Relaxed crystal structures

La2CI2 (P-3m1), relaxed in r2SCAN+rVV10:
{"group": "P-3m1", "cell": {"a": 4.101, "c": 10.863}, "sites": [["C", "1a", 0, 0, 0], ["La", "2d", "1/3", "2/3", 0.1324], ["I", "2d", "2/3", "1/3", 0.34]]}

La2CI2 (P2/m), relaxed in r2SCAN+rVV10:
{"group": "P2/m", "cell": {"a": 7.592, "b": 4.131, "c": 10.792, "beta": 92.23}, "sites": [["La", "2m", 0.1615, 0, 0.1482], ["La", "2n", 0.6324, 0.5, 0.1306], ["I", "2m", 0.8223, 0, 0.3335], ["I", "2n", 0.3341, 0.5, 0.3459], ["C", "2m", 0.4202, 0, 0.0292]]}

La6O5I6 (Pmm2), relaxed in r2SCAN+rVV10:
{"group": "Pmm2", "cell": {"a": 12.459, "b": 4.143, "c": 9.081}, "sites": [["La", "1b", 0, 0.5, 0.136], ["La", "2f", 0.3322, 0.5, 0.1316], ["La", "2e", 0.1708, 0, 0.8658], ["La", "1c", 0.5, 0, 0.8707], ["O", "2e", 0.3333, 0, 0.0012], ["O", "2f", 0.1641, 0.5, 0.0003], ["O", "1d", 0.5, 0.5, 0.001], ["I", "1b", 0, 0.5, 0.676], ["I", "2f", 0.3343, 0.5, 0.6634], ["I", "2e", 0.1656, 0, 0.3339], ["I", "1c", 0.5, 0, 0.3353]]}

La3CO2I3 (C2/m), relaxed in r2SCAN+rVV10:
{"group": "C2/m", "cell": {"a": 24.72, "b": 4.096, "c": 12.347, "beta": 128.57}, "sites": [["La", "4i", 0.9098, 0, 0.1054], ["La", "4i", 0.7524, 0, 0.1321], ["La", "4i", 0.5937, 0, 0.1623], ["O", "4i", 0.3683, 0, 0.9751], ["O", "4i", 0.7883, 0, 0.9913], ["C", "4i", 0.976, 0, 0.0072], ["I", "4i", 0.0794, 0, 0.3624], ["I", "4i", 0.3998, 0, 0.3133], ["I", "4i", 0.234, 0, 0.3335]]}

La2ThO3I3 (C2/m), relaxed in r2SCAN+rVV10:
{"group": "C2/m", "cell": {"a": 17.367, "b": 5.794, "c": 9.17, "beta": 89.81}, "sites": [["Th", "4i", 0.0847, 0, 0.1296], ["La", "4i", 0.2515, 0, 0.861], ["La", "4i", 0.4168, 0, 0.1424], ["O", "4g", 0, 0.2373, 0], ["O", "8j", 0.1639, 0.2437, 0.0009], ["I", "4i", 0.0815, 0, 0.6639], ["I", "4i", 0.2479, 0, 0.335], ["I", "4i", 0.4172, 0, 0.6664]]}

La3CO2I3 (C2/m), relaxed in r2SCAN+rVV10:
{"group": "C2/m", "cell": {"a": 6.075, "b": 16.838, "c": 9.367, "beta": 88.14}, "sites": [["La", "4i", 0.2939, 0, 0.1692], ["La", "8j", 0.2495, 0.161, 0.8782], ["C", "4g", 0, 0.0399, 0], ["O", "4g", 0, 0.2442, 0], ["O", "4g", 0, 0.416, 0], ["I", "4i", 0.7643, 0, 0.3531], ["I", "8j", 0.251, 0.1731, 0.3283]]}

La3CO2I3 (P-1), relaxed in r2SCAN+rVV10:
{"group": "P-1", "cell": {"a": 12.287, "b": 4.14, "c": 10.569, "alpha": 88.6, "beta": 68.25, "gamma": 96.09}, "sites": [["La", "2i", 0.139, 0.6491, 0.8357], ["La", "2i", 0.2074, 0.151, 0.1003], ["La", "2i", 0.4637, 0.7459, 0.8716], ["O", "2i", 0.2514, 0.6729, 0.9794], ["O", "2i", 0.4183, 0.2244, 0.9924], ["C", "2i", 0.0455, 0.1098, 0.9933], ["I", "2i", 0.9602, 0.8388, 0.3507], ["I", "2i", 0.2993, 0.6671, 0.3062], ["I", "2i", 0.6287, 0.7795, 0.3345]]}

La3CO2I3 (P-1), relaxed in r2SCAN:
{"group": "P-1", "cell": {"a": 12.333, "b": 4.163, "c": 11.037, "alpha": 88.75, "beta": 68.47, "gamma": 96.45}, "sites": [["La", "2i", 0.1377, 0.6442, 0.8424], ["La", "2i", 0.2082, 0.1477, 0.0949], ["La", "2i", 0.4631, 0.745, 0.8775], ["O", "2i", 0.2512, 0.6699, 0.9794], ["O", "2i", 0.4184, 0.2234, 0.9924], ["C", "2i", 0.0457, 0.109, 0.9931], ["I", "2i", 0.9599, 0.8594, 0.3399], ["I", "2i", 0.2988, 0.6617, 0.293], ["I", "2i", 0.629, 0.7805, 0.3207]]}
